Relaxed point defects in InAsSe3 (Cmc21)

Each is one defect in a periodic cell, named by the atoms that it adds and removes. Nearby atoms may have rearranged, and its site needn't be the most stable one. Unless it was free, the lattice is the bulk crystal's, which may come from another functional.

One Se vacancy (As10In10Se29, charge +2), loosely relaxed in r2SCAN+rVV10:
49
Lattice="7.7103 0 -6.5971 5.7827 9.7064 0 5.7827 -9.7064 6.5971" pbc="T T T"
As 11.609 6.814 -6.408
Se 9.638 4.806 -5.332
Se 9.579 -1.557 -4.256
Se 11.551 8.045 -4.297
Se 11.679 1.476 -3.998
In 11.505 -3.091 -3.15
In 13.524 6.526 -3.166
In 9.579 6.619 -3.112
As 13.57 2.815 -3.004
As 5.474 2.945 -2.974
As 9.948 2.918 -2.921
Se 9.666 -4.849 -2.016
Se 11.47 4.681 -2.04
Se 7.761 4.939 -2.042
Se 7.681 -1.592 -0.913
Se 3.851 -1.506 -0.853
Se 11.575 -1.506 -0.869
Se 15.47 -1.521 -0.888
Se 5.744 1.624 -0.932
Se 9.704 1.605 -0.877
Se 13.529 1.581 -0.871
Se 17.395 1.646 -0.822
In 13.477 -6.301 0.017
As 5.76 -2.857 0.161
As 9.696 -2.887 0.167
As 13.529 -2.774 0.159
In 7.717 3.138 0.184
As 7.722 6.837 0.18
In 9.647 -6.6 0.303
In 3.836 3.085 0.359
In 11.605 3.101 0.37
Se 11.54 -4.832 1.24
Se 7.733 -4.892 1.264
Se 5.781 4.812 1.255
Se 9.611 4.795 1.277
Se 5.747 -1.589 2.242
Se 9.643 -1.603 2.311
Se 13.488 -1.527 2.279
Se 7.748 1.486 2.514
Se 9.574 -8.205 2.588
Se 11.549 1.463 2.564
In 7.714 -3.073 3.407
In 11.614 -3.098 3.483
As 7.573 -6.891 3.593
As 9.55 2.867 3.562
Se 5.835 -4.768 4.445
Se 9.776 -4.98 4.536
Se 7.649 -8.076 5.792
Se 11.573 -1.533 5.756

One Se vacancy (As10In10Se29, charge -2), loosely relaxed in r2SCAN+rVV10:
49
Lattice="7.7103 0 -6.5971 5.7827 9.7064 0 5.7827 -9.7064 6.5971" pbc="T T T"
Se 9.611 4.856 -5.351
Se 9.666 -1.58 -4.271
Se 11.599 8.165 -4.258
Se 11.647 1.52 -4.17
As 9.707 2.739 -3.203
As 5.589 2.804 -3.226
In 11.635 -3.127 -3.129
As 13.497 2.886 -3.12
In 9.686 6.553 -3.139
In 13.534 6.619 -3.117
Se 7.761 4.899 -2.103
Se 9.716 -4.797 -2.041
Se 11.666 4.992 -2.006
Se 5.755 1.617 -1.034
Se 9.644 1.589 -0.989
Se 13.51 1.613 -0.962
Se 3.865 -1.538 -0.857
Se 17.349 1.633 -0.9
Se 7.728 -1.508 -0.847
Se 11.573 -1.53 -0.828
Se 15.436 -1.494 -0.816
As 5.86 -2.892 0.148
In 7.698 3.153 0.094
In 9.641 -6.557 0.211
As 9.717 -2.875 0.23
As 13.532 -2.916 0.211
As 17.348 -2.856 0.188
In 11.557 3.135 0.188
In 3.837 3.176 0.16
As 7.767 6.826 0.172
In 13.484 -7.12 1.25
Se 11.559 -4.806 1.236
Se 5.784 4.827 1.235
Se 9.615 4.845 1.196
Se 7.689 -4.87 1.25
Se 13.487 -1.592 2.345
Se 5.795 -1.549 2.349
Se 9.618 -1.572 2.35
Se 7.705 1.573 2.445
Se 9.551 -8.192 2.462
Se 11.546 1.526 2.518
In 7.676 -3.111 3.509
In 11.575 -3.143 3.488
As 9.592 2.887 3.613
As 7.493 -6.826 3.665
Se 5.825 -4.784 4.602
Se 9.654 -4.773 4.568
Se 7.639 -8.091 5.79
Se 11.553 -1.527 5.759

One Se vacancy (As10In10Se29, charge +1, atomic moments summing to 0.5 μB), loosely relaxed in r2SCAN+rVV10:
49
Lattice="7.7103 0 -6.5971 5.7827 9.7064 0 5.7827 -9.7064 6.5971" pbc="T T T"
Se 9.645 4.845 -5.355
Se 9.593 -1.534 -4.254
Se 11.536 8.049 -4.25
Se 11.683 1.491 -4.06
In 13.525 6.559 -3.177
In 11.496 -3.076 -3.137
As 5.672 2.726 -3.08
In 9.568 6.653 -3.087
As 13.607 2.825 -3.035
As 9.973 2.902 -2.974
Se 11.448 4.665 -2.061
Se 9.631 -4.85 -2.024
Se 7.729 4.967 -2.047
Se 7.657 -1.606 -0.903
Se 5.791 1.604 -0.921
Se 9.716 1.602 -0.901
Se 13.53 1.581 -0.901
Se 3.845 -1.486 -0.827
Se 11.544 -1.513 -0.844
Se 15.433 -1.485 -0.844
Se 17.396 1.643 -0.829
In 13.471 -6.298 0.03
In 7.732 3.167 0.147
As 9.691 -2.916 0.209
As 17.332 -2.912 0.171
As 5.772 -2.841 0.191
As 13.509 -2.767 0.189
In 3.863 3.13 0.244
As 7.701 6.856 0.177
In 9.639 -6.626 0.321
In 11.597 3.095 0.361
Se 11.525 -4.827 1.25
Se 5.779 4.834 1.239
Se 7.724 -4.909 1.26
Se 9.605 4.778 1.29
Se 5.772 -1.623 2.282
Se 9.625 -1.602 2.317
Se 13.443 -1.528 2.303
Se 7.751 1.5 2.495
Se 9.609 -8.253 2.586
Se 11.561 1.477 2.581
In 7.763 -3.132 3.507
In 11.573 -3.118 3.524
As 7.641 -6.894 3.604
As 9.577 2.887 3.557
Se 5.778 -4.767 4.437
Se 9.699 -4.863 4.539
Se 7.658 -8.084 5.791
Se 11.558 -1.519 5.773

One Se vacancy (As10In10Se29, charge -1, atomic moments summing to 0.6 μB), relaxed in r2SCAN+rVV10:
49
Lattice="7.7103 0 -6.5971 5.7827 9.7064 0 5.7827 -9.7064 6.5971" pbc="T T T"
As 11.58 6.838 -6.412
Se 9.628 4.895 -5.373
Se 9.653 -1.593 -4.265
Se 11.596 8.13 -4.312
Se 11.627 1.525 -4.112
In 11.614 -3.151 -3.142
As 9.675 2.757 -3.128
As 5.512 2.92 -3.097
As 13.494 2.89 -3.079
In 9.677 6.56 -3.14
In 13.532 6.591 -3.111
Se 7.773 4.905 -2.091
Se 9.71 -4.826 -2.032
Se 11.644 4.925 -2.05
Se 5.747 1.644 -0.996
Se 9.649 1.608 -0.952
Se 3.865 -1.525 -0.875
Se 7.698 -1.508 -0.875
Se 11.581 -1.534 -0.863
Se 15.451 -1.53 -0.87
Se 13.505 1.621 -0.929
Se 17.347 1.622 -0.901
As 5.84 -2.859 0.135
In 7.705 3.155 0.147
In 9.654 -6.577 0.24
As 9.728 -2.883 0.208
As 13.539 -2.894 0.186
In 11.571 3.146 0.238
In 3.818 3.158 0.242
As 7.759 6.83 0.164
In 13.453 -6.993 1.098
Se 7.71 -4.873 1.236
Se 11.543 -4.766 1.219
Se 5.789 4.826 1.235
Se 9.624 4.831 1.212
Se 5.776 -1.571 2.303
Se 9.617 -1.592 2.338
Se 13.51 -1.579 2.314
Se 9.601 -8.174 2.501
Se 7.705 1.549 2.467
Se 11.546 1.519 2.534
In 7.673 -3.136 3.453
In 11.599 -3.108 3.473
As 9.574 2.868 3.605
As 7.481 -6.817 3.68
Se 9.722 -4.878 4.536
Se 5.854 -4.812 4.592
Se 11.586 -1.527 5.741
Se 7.653 -8.089 5.775

One Se vacancy (As10In10Se29, charge -3, atomic moments summing to 0.6 μB), relaxed in r2SCAN+rVV10:
49
Lattice="7.7103 0 -6.5971 5.7827 9.7064 0 5.7827 -9.7064 6.5971" pbc="T T T"
Se 9.638 4.893 -5.364
Se 9.658 -1.561 -4.264
Se 11.628 1.511 -4.161
Se 11.578 8.183 -4.234
As 5.657 2.647 -3.216
As 9.679 2.676 -3.199
In 11.633 -3.113 -3.126
As 13.488 2.892 -3.131
In 9.683 6.562 -3.134
In 13.515 6.653 -3.114
Se 9.699 -4.784 -2.05
Se 7.758 4.902 -2.097
Se 11.662 5.01 -1.994
Se 5.756 1.613 -0.963
Se 9.655 1.602 -0.967
Se 13.517 1.63 -0.963
Se 17.358 1.625 -0.93
Se 3.867 -1.533 -0.845
Se 7.705 -1.499 -0.838
Se 11.569 -1.529 -0.817
Se 15.427 -1.5 -0.8
As 5.864 -2.872 0.141
In 7.704 3.183 0.101
In 9.662 -6.55 0.202
As 9.738 -2.899 0.243
As 13.517 -2.924 0.211
As 17.31 -2.896 0.194
In 3.825 3.173 0.152
In 11.564 3.162 0.195
As 7.754 6.844 0.166
In 13.488 -7.133 1.179
Se 7.713 -4.86 1.241
Se 11.551 -4.805 1.236
Se 5.771 4.847 1.237
Se 9.616 4.855 1.207
Se 9.533 -8.215 2.444
Se 9.624 -1.586 2.359
Se 13.467 -1.608 2.362
Se 5.794 -1.528 2.365
Se 7.693 1.593 2.429
Se 11.557 1.531 2.506
In 11.566 -3.171 3.51
In 7.665 -3.1 3.518
As 7.563 -6.859 3.616
As 9.605 2.886 3.6
Se 5.808 -4.759 4.584
Se 9.622 -4.729 4.601
Se 7.686 -8.118 5.716
Se 11.58 -1.534 5.758

One As vacancy (As9In10Se30, charge -3), loosely relaxed in r2SCAN+rVV10:
49
Lattice="7.7103 0 -6.5971 5.7827 9.7064 0 5.7827 -9.7064 6.5971" pbc="T T T"
Se 9.67 4.772 -5.303
Se 9.633 -1.638 -4.267
Se 11.575 8.108 -4.252
Se 7.741 1.525 -4.114
Se 11.587 1.491 -4.078
In 9.557 6.643 -3.171
As 5.673 2.906 -3.082
As 9.545 2.908 -3.086
In 13.492 6.532 -3.109
In 11.587 -3.129 -3.011
As 13.428 2.846 -3.043
Se 9.68 -4.883 -2.035
Se 7.78 4.827 -2.035
Se 11.585 4.874 -2.034
Se 7.652 -1.543 -0.86
Se 11.471 -1.534 -0.903
Se 15.618 -1.514 -0.925
Se 5.752 1.61 -0.904
Se 9.609 1.62 -0.876
Se 13.489 1.574 -0.892
Se 17.375 1.64 -0.894
Se 3.881 -1.551 -0.797
Se 5.835 8.19 -0.808
As 9.758 -2.787 0.126
As 17.326 -2.76 0.142
As 5.815 -2.885 0.216
In 7.702 3.119 0.249
In 11.554 3.134 0.242
As 7.721 6.825 0.198
In 9.624 -6.589 0.284
In 13.481 -6.459 0.263
In 3.841 3.133 0.258
Se 7.679 -4.921 1.293
Se 11.516 -4.913 1.278
Se 5.811 4.775 1.28
Se 9.635 4.814 1.297
Se 9.633 -1.595 2.286
Se 5.785 -1.623 2.365
Se 13.481 -1.639 2.393
Se 9.66 -8.211 2.526
Se 7.711 1.503 2.524
Se 11.567 1.513 2.516
In 11.642 -3.058 3.45
As 7.589 -6.809 3.559
In 7.757 -3.111 3.563
As 9.579 2.889 3.557
Se 9.749 -4.837 4.547
Se 5.853 -4.869 4.567
Se 7.664 -8.078 5.705

One As vacancy (As9In10Se30, charge -2, atomic moments summing to 0.6 μB), relaxed in r2SCAN+rVV10:
49
Lattice="7.7103 0 -6.5971 5.7827 9.7064 0 5.7827 -9.7064 6.5971" pbc="T T T"
Se 9.666 4.787 -5.314
Se 9.639 -1.634 -4.261
Se 11.581 8.117 -4.268
Se 7.745 1.538 -4.114
Se 11.584 1.497 -4.076
In 9.601 6.62 -3.166
As 5.676 2.897 -3.082
As 9.557 2.916 -3.09
In 13.496 6.54 -3.11
In 11.598 -3.122 -3.004
As 13.434 2.84 -3.044
Se 7.774 4.858 -2.052
Se 9.69 -4.874 -2.026
Se 11.602 4.882 -2.025
Se 11.484 -1.544 -0.85
Se 15.593 -1.506 -0.872
Se 5.758 1.618 -0.907
Se 9.61 1.628 -0.885
Se 13.486 1.574 -0.891
Se 17.366 1.644 -0.889
Se 7.668 -1.551 -0.845
Se 3.866 -1.544 -0.827
As 9.735 -2.802 0.143
As 17.345 -2.775 0.136
As 5.815 -2.906 0.211
In 11.55 3.123 0.244
As 7.738 6.814 0.206
In 9.612 -6.591 0.281
In 13.481 -6.461 0.267
In 3.848 3.133 0.265
In 7.707 3.12 0.251
Se 7.665 -4.91 1.291
Se 11.51 -4.907 1.271
Se 5.82 4.785 1.278
Se 9.637 4.828 1.293
Se 13.492 -1.674 2.246
Se 9.617 -1.607 2.316
Se 5.785 -1.624 2.359
Se 9.644 -8.2 2.539
Se 7.71 1.505 2.529
Se 11.571 1.502 2.527
In 11.614 -3.095 3.443
As 7.577 -6.797 3.561
In 7.734 -3.108 3.587
As 9.577 2.885 3.565
Se 5.844 -4.867 4.579
Se 9.727 -4.84 4.559
Se 7.668 -8.066 5.697
Se 11.632 -1.518 5.756

One In vacancy (As10In9Se30, charge -3), loosely relaxed in r2SCAN+rVV10:
49
Lattice="7.7103 0 -6.5971 5.7827 9.7064 0 5.7827 -9.7064 6.5971" pbc="T T T"
As 11.5 6.77 -6.363
Se 9.616 4.959 -5.33
Se 9.664 -1.612 -4.256
Se 11.578 8.13 -4.251
Se 7.72 1.499 -4.073
Se 11.547 1.535 -4.129
In 11.644 -3.19 -3.117
As 5.786 2.796 -3.112
As 9.46 2.868 -3.092
As 13.408 2.877 -3.078
In 9.673 6.574 -3.115
In 13.512 6.597 -3.088
Se 9.702 -4.829 -2.04
Se 7.763 4.874 -2.024
Se 11.648 4.908 -2.014
Se 11.574 -1.552 -0.858
Se 7.698 -1.515 -0.85
Se 5.74 1.645 -0.916
Se 13.504 1.632 -0.909
Se 17.406 1.623 -0.919
Se 9.627 1.659 -0.897
Se 3.86 -1.528 -0.846
Se 15.456 -1.55 -0.833
In 9.754 -6.586 0.223
As 13.527 -2.999 0.204
As 9.784 -2.949 0.242
As 5.874 -2.847 0.179
In 3.727 3.141 0.202
As 7.728 6.866 0.181
In 7.681 3.164 0.263
In 11.584 3.164 0.278
Se 7.748 -4.857 1.231
Se 9.635 4.845 1.227
Se 11.574 -4.732 1.255
Se 5.741 4.823 1.276
Se 5.78 -1.561 2.322
Se 9.609 -1.602 2.343
Se 13.488 -1.621 2.341
Se 9.726 -8.198 2.44
Se 7.664 1.521 2.466
Se 11.572 1.499 2.515
In 7.679 -3.17 3.496
In 11.555 -3.135 3.503
As 9.589 2.788 3.642
As 7.593 -6.901 3.682
Se 5.842 -4.808 4.586
Se 9.657 -4.802 4.596
Se 7.631 -8.097 5.702
Se 11.6 -1.541 5.745

One interstitial Se atom (As10In10Se31, charge -2), loosely relaxed in r2SCAN+rVV10:
51
Lattice="7.7103 0 -6.5971 5.7827 9.7064 0 5.7827 -9.7064 6.5971" pbc="T T T"
Se 9.64 4.759 -5.344
Se 11.656 8.098 -4.362
Se 7.652 1.549 -3.993
Se 11.625 1.484 -3.987
Se 9.687 -1.614 -3.489
In 13.462 6.449 -3.155
In 9.704 6.509 -3.249
In 11.708 -3.293 -3.136
As 5.664 2.882 -3.025
As 9.469 2.922 -3.002
As 13.379 2.899 -3.013
Se 9.723 -4.923 -2.011
Se 11.64 4.83 -2.009
Se 7.787 4.883 -2.009
Se 3.893 -1.453 -1.259
Se 5.782 1.618 -0.882
Se 9.551 1.621 -0.89
Se 13.453 1.601 -0.892
Se 17.322 1.571 -0.921
Se 11.695 -1.573 -0.849
Se 15.415 -1.505 -0.822
Se 7.707 -1.433 -0.845
Se 1.923 1.602 -0.827
As 7.792 7.398 -0.2
As 9.578 -2.755 0.126
As 17.367 -2.828 0.087
As 13.468 -2.854 0.197
As 6.078 -2.797 0.212
In 9.631 -6.641 0.253
In 13.473 -6.64 0.262
In 11.489 3.078 0.276
In 7.681 3.179 0.316
In 3.848 3.041 0.356
Se 1.865 -0.248 1.071
Se 11.554 -4.937 1.211
Se 5.744 4.805 1.218
Se 9.648 4.812 1.23
Se 7.665 -5.022 1.387
Se 9.627 -1.593 2.239
Se 5.804 -1.601 2.328
Se 13.478 -1.641 2.296
Se 9.692 -8.234 2.505
Se 7.715 1.491 2.517
Se 11.599 1.471 2.476
As 7.595 -6.707 3.346
In 11.535 -3.26 3.379
In 7.743 -3.08 3.521
As 9.517 2.847 3.521
Se 9.619 -4.877 4.54
Se 5.902 -4.928 4.552
Se 11.268 -1.48 5.404

One interstitial As atom (As11In10Se30, charge +5), relaxed in r2SCAN+rVV10:
51
Lattice="7.7103 0 -6.5971 5.7827 9.7064 0 5.7827 -9.7064 6.5971" pbc="T T T"
Se 9.637 4.799 -5.277
Se 9.631 -1.482 -4.271
Se 11.445 8.2 -4.257
Se 7.702 1.443 -4.065
Se 11.531 1.517 -4.127
In 7.616 -2.856 -3.079
As 5.624 2.815 -3.141
As 9.511 2.865 -3.132
In 9.618 6.528 -3.08
In 11.638 -2.868 -3.048
As 13.023 2.948 -2.886
Se 9.656 -4.655 -1.997
Se 7.758 4.736 -1.913
Se 11.605 4.835 -1.946
Se 5.491 1.404 -1.089
Se 9.873 1.434 -1.059
Se 13.476 1.573 -0.952
Se 15.44 -1.588 -0.887
Se 3.861 -1.521 -0.867
Se 17.412 1.579 -0.867
Se 7.695 -1.412 -0.775
Se 11.623 -1.466 -0.722
In 7.668 2.483 -0.357
In 9.617 -6.623 0.238
As 9.707 -2.764 0.213
As 17.36 -2.727 0.206
In 3.771 3.062 0.221
As 7.722 6.945 0.204
As 13.512 -2.918 0.294
As 5.858 -2.721 0.253
In 11.566 3.026 0.349
In 13.522 -6.619 0.376
Se 7.668 -4.92 1.233
Se 11.538 -4.89 1.25
Se 5.737 4.966 1.309
Se 9.65 4.96 1.343
Se 7.739 1.755 2.238
Se 9.656 -1.654 2.339
Se 9.585 -8.261 2.428
Se 13.444 -1.679 2.391
Se 5.883 -1.51 2.367
As 7.688 4.101 2.384
Se 11.63 1.449 2.603
In 11.577 -3.26 3.55
In 7.754 -3.243 3.459
As 7.773 -6.898 3.576
As 10.081 2.904 3.772
Se 5.787 -4.901 4.621
Se 9.675 -4.921 4.622
Se 7.665 -8.16 5.69
Se 11.548 -1.494 5.709

One interstitial As atom (As11In10Se30, charge +3), loosely relaxed in r2SCAN+rVV10:
51
Lattice="7.7103 0 -6.5971 5.7827 9.7064 0 5.7827 -9.7064 6.5971" pbc="T T T"
Se 9.616 4.896 -5.359
Se 9.623 -1.494 -4.301
Se 11.566 8.163 -4.341
Se 7.738 1.551 -4.114
Se 11.529 1.551 -4.028
As 9.506 3.038 -3.17
In 13.523 6.642 -3.159
In 9.612 6.712 -3.192
In 11.539 -3.025 -3.116
As 5.857 2.818 -3.018
As 13.127 3.011 -2.921
Se 11.65 4.861 -2.069
Se 9.694 -4.759 -1.999
Se 7.836 4.894 -2.024
Se 9.636 1.813 -1.011
Se 3.899 -1.468 -0.889
Se 15.374 -1.487 -0.859
Se 2.022 1.645 -0.861
Se 5.846 1.631 -0.864
Se 17.376 1.64 -0.914
Se 13.383 1.678 -0.875
Se 7.752 -1.516 -0.844
Se 11.517 -1.483 -0.806
As 9.666 -3.073 0.076
In 13.507 -6.532 0.204
As 5.825 -2.761 0.196
As 13.464 -2.787 0.206
As 17.359 -2.795 0.158
As 7.763 6.941 0.185
In 9.627 -6.643 0.266
In 7.705 3.229 0.284
In 11.536 3.268 0.329
In 3.902 3.137 0.362
Se 5.777 4.906 1.229
Se 11.535 -4.851 1.252
Se 7.752 -4.839 1.268
As 9.631 0.288 1.345
Se 9.612 4.907 1.302
Se 5.769 -1.526 2.3
Se 13.439 -1.49 2.317
Se 9.601 -1.857 2.482
Se 7.81 1.493 2.492
Se 11.447 1.505 2.506
Se 9.747 -8.208 2.582
In 11.736 -3.222 3.484
In 7.515 -3.182 3.589
As 9.597 2.959 3.595
As 8.074 -6.751 3.695
Se 9.575 -4.945 4.57
Se 5.69 -4.83 4.576
Se 11.582 -1.538 5.672

One interstitial As atom (As11In10Se30, charge +4, atomic moments summing to 0.7 μB), loosely relaxed in r2SCAN+rVV10:
51
Lattice="7.7103 0 -6.5971 5.7827 9.7064 0 5.7827 -9.7064 6.5971" pbc="T T T"
Se 9.649 4.816 -5.297
Se 9.624 -1.52 -4.28
Se 11.472 8.17 -4.251
Se 7.702 1.459 -4.082
Se 11.532 1.502 -4.132
As 5.628 2.834 -3.15
As 9.519 2.863 -3.137
In 9.622 6.532 -3.087
In 13.425 6.783 -3.069
In 11.61 -2.927 -3.048
As 13.066 2.906 -2.91
Se 7.753 4.758 -1.962
Se 11.635 4.824 -1.984
Se 9.65 -4.552 -1.868
Se 5.516 1.427 -1.097
Se 9.851 1.478 -1.057
Se 15.418 -1.566 -0.867
Se 3.857 -1.544 -0.862
Se 13.474 1.599 -0.925
Se 17.4 1.588 -0.873
Se 7.702 -1.412 -0.771
Se 11.613 -1.452 -0.741
In 7.656 2.561 -0.298
In 9.619 -6.557 0.218
As 5.843 -2.76 0.243
As 17.362 -2.763 0.211
As 9.684 -2.727 0.247
In 3.809 3.094 0.228
As 7.716 6.884 0.209
As 13.51 -2.872 0.277
In 11.548 3.085 0.343
In 13.522 -6.588 0.361
Se 7.669 -4.888 1.258
Se 11.541 -4.879 1.265
Se 5.777 4.914 1.277
Se 9.644 4.95 1.291
Se 7.706 1.522 2.162
Se 9.587 -8.231 2.408
Se 13.456 -1.653 2.383
Se 9.657 -1.599 2.425
Se 5.842 -1.538 2.358
As 7.729 3.941 2.479
Se 11.63 1.462 2.58
In 7.746 -3.197 3.47
In 11.567 -3.224 3.543
As 7.777 -6.871 3.573
As 10.052 2.871 3.75
Se 5.763 -4.925 4.602
Se 9.662 -4.91 4.607
Se 7.68 -8.133 5.691
Se 11.555 -1.515 5.732

One interstitial In atom (As10In11Se30, charge +3), loosely relaxed in r2SCAN+rVV10:
51
Lattice="7.7103 0 -6.5971 5.7827 9.7064 0 5.7827 -9.7064 6.5971" pbc="T T T"
As 11.612 6.936 -6.374
Se 9.617 4.728 -5.26
Se 9.638 -1.536 -4.26
Se 11.576 8.158 -4.254
Se 7.725 1.546 -4.195
Se 11.524 1.554 -4.085
As 9.501 3.067 -3.338
In 11.544 -3.105 -3.101
As 5.81 2.785 -3.054
In 13.533 6.609 -3.121
In 9.626 6.711 -3.11
As 13.168 2.986 -2.964
Se 11.652 4.86 -2.056
Se 9.668 -4.77 -1.987
Se 7.843 4.868 -2.024
Se 17.352 1.547 -0.972
Se 9.669 1.779 -0.953
Se 5.873 1.569 -0.918
Se 13.381 1.634 -0.913
Se 11.562 -1.552 -0.756
Se 3.897 -1.474 -0.812
Se 7.772 -1.543 -0.787
Se 15.382 -1.45 -0.774
In 13.458 -6.58 0.103
As 9.639 -3.216 0.139
In 9.624 -6.723 0.228
As 7.771 6.896 0.23
As 5.817 -2.773 0.258
As 13.473 -2.799 0.261
In 3.937 3.082 0.255
In 7.689 3.207 0.284
In 11.58 3.27 0.32
In 9.658 0.17 1.054
Se 11.522 -4.912 1.237
Se 5.766 4.877 1.239
Se 7.792 -4.859 1.301
Se 9.617 4.915 1.28
Se 5.742 -1.53 2.353
Se 13.42 -1.543 2.387
Se 7.753 1.509 2.447
Se 9.631 -1.917 2.506
Se 11.514 1.57 2.476
Se 9.698 -8.233 2.554
In 11.697 -3.302 3.538
As 9.587 2.834 3.52
As 7.972 -6.743 3.639
In 7.549 -3.101 3.652
Se 9.59 -4.948 4.599
Se 5.763 -4.815 4.563
Se 7.764 -8.094 5.676
Se 11.541 -1.555 5.714

One interstitial In atom (As10In11Se30, charge +1), loosely relaxed in r2SCAN+rVV10:
51
Lattice="7.7103 0 -6.5971 5.7827 9.7064 0 5.7827 -9.7064 6.5971" pbc="T T T"
As 11.591 6.867 -6.4
Se 9.619 4.974 -5.403
Se 11.591 8.187 -4.287
Se 9.63 -1.533 -4.233
Se 7.73 1.541 -4.151
Se 11.575 1.58 -4.12
As 9.555 3.055 -3.263
In 11.534 -3.103 -3.1
In 13.496 6.6 -3.117
In 9.673 6.707 -3.117
As 5.75 2.803 -3.037
As 13.308 2.943 -2.999
Se 11.585 4.924 -2.058
Se 9.682 -4.83 -2.014
Se 7.846 4.894 -2.044
Se 9.637 1.839 -1.101
Se 1.951 1.596 -0.851
Se 5.839 1.602 -0.888
Se 13.422 1.603 -0.937
Se 17.35 1.562 -0.94
Se 7.761 -1.577 -0.765
Se 11.481 -1.56 -0.779
Se 15.385 -1.505 -0.819
Se 3.892 -1.441 -0.8
In 13.48 -6.576 0.211
As 9.674 -3.176 0.181
As 5.784 -2.813 0.247
As 13.53 -2.837 0.245
In 3.878 3.152 0.233
In 7.684 3.245 0.246
In 11.583 3.229 0.249
As 7.747 6.943 0.228
In 9.628 -6.71 0.266
In 9.628 0.162 1.007
Se 7.747 -4.915 1.285
Se 11.547 -4.922 1.265
Se 5.76 4.905 1.257
Se 9.637 4.863 1.293
Se 5.793 -1.595 2.402
Se 13.437 -1.563 2.361
Se 9.625 -1.974 2.517
Se 7.699 1.581 2.475
Se 11.61 1.566 2.477
Se 9.654 -8.251 2.561
As 7.772 -6.843 3.635
In 11.693 -3.259 3.595
In 7.602 -3.246 3.631
As 9.57 2.882 3.554
Se 5.754 -4.864 4.582
Se 9.69 -4.906 4.618
Se 11.613 -1.505 5.747

One interstitial In atom (As10In11Se30, charge +2, atomic moments summing to 0.7 μB), loosely relaxed in r2SCAN+rVV10:
51
Lattice="7.7103 0 -6.5971 5.7827 9.7064 0 5.7827 -9.7064 6.5971" pbc="T T T"
As 11.611 6.888 -6.383
Se 9.615 4.853 -5.335
Se 11.591 8.168 -4.271
Se 9.639 -1.537 -4.237
Se 7.728 1.544 -4.173
Se 11.546 1.579 -4.114
As 9.518 3.046 -3.291
In 11.542 -3.111 -3.101
In 13.518 6.601 -3.113
In 9.664 6.702 -3.107
As 5.757 2.807 -3.048
As 13.246 2.954 -2.991
Se 11.627 4.898 -2.063
Se 9.675 -4.792 -1.998
Se 7.846 4.891 -2.041
Se 17.345 1.555 -0.956
Se 9.65 1.843 -1.024
Se 5.842 1.604 -0.903
Se 13.403 1.619 -0.931
Se 7.773 -1.554 -0.763
Se 11.525 -1.57 -0.75
Se 3.894 -1.45 -0.8
Se 15.386 -1.5 -0.796
In 9.625 -6.71 0.244
In 13.467 -6.58 0.161
As 9.673 -3.192 0.174
In 3.892 3.135 0.225
As 7.755 6.929 0.235
As 5.796 -2.79 0.264
As 13.516 -2.835 0.268
In 7.677 3.251 0.258
In 11.593 3.268 0.274
In 9.619 0.143 0.988
Se 5.76 4.895 1.248
Se 7.767 -4.891 1.296
Se 11.536 -4.918 1.256
Se 9.633 4.891 1.285
Se 5.781 -1.573 2.394
Se 13.431 -1.569 2.384
Se 7.742 1.548 2.441
Se 9.668 -8.245 2.549
Se 9.635 -1.928 2.519
Se 11.549 1.567 2.457
As 9.585 2.865 3.539
As 7.826 -6.826 3.624
In 11.688 -3.276 3.583
In 7.597 -3.199 3.638
Se 9.653 -4.925 4.592
Se 5.768 -4.849 4.572
Se 7.737 -8.113 5.71
Se 11.58 -1.518 5.751

Se in place of one In atom (As10In9Se31, charge +1), relaxed in r2SCAN+rVV10:
50
Lattice="7.7103 0 -6.5971 5.7827 9.7064 0 5.7827 -9.7064 6.5971" pbc="T T T"
As 11.608 6.815 -6.355
Se 9.626 4.819 -5.339
Se 9.601 -1.591 -4.226
Se 7.74 1.561 -4.221
Se 11.562 8.091 -4.239
Se 11.586 1.51 -4.111
In 11.548 -3.111 -3.088
As 13.442 2.846 -3.067
As 5.637 2.906 -3.09
As 9.595 2.903 -3.103
In 13.5 6.541 -3.074
In 9.646 6.605 -3.032
Se 9.7 -4.837 -2.018
Se 7.772 4.882 -2.041
Se 11.601 4.86 -2.031
Se 5.754 1.602 -0.976
Se 9.611 1.608 -0.968
Se 13.506 1.588 -0.927
Se 17.401 1.643 -0.891
Se 3.854 -1.494 -0.778
Se 7.727 -1.537 -0.805
Se 11.564 -1.501 -0.818
Se 15.462 -1.524 -0.827
Se 5.786 8.17 -0.785
In 9.625 -6.572 0.237
Se 13.488 -6.556 0.23
As 5.829 -2.867 0.242
As 9.688 -2.86 0.226
As 13.531 -2.809 0.231
In 3.833 3.112 0.241
In 7.686 3.114 0.218
In 11.556 3.118 0.204
As 7.74 6.84 0.244
Se 11.575 -4.878 1.238
Se 7.689 -4.875 1.277
Se 5.771 4.817 1.256
Se 9.627 4.809 1.281
Se 5.791 -1.616 2.383
Se 9.66 -1.603 2.368
Se 13.494 -1.572 2.367
Se 9.623 -8.184 2.497
Se 7.738 1.511 2.501
Se 11.549 1.529 2.475
As 7.576 -6.823 3.52
In 7.752 -3.137 3.519
In 11.598 -3.124 3.549
As 9.579 2.925 3.505
Se 5.832 -4.876 4.568
Se 9.705 -4.872 4.559
Se 7.632 -8.111 5.687
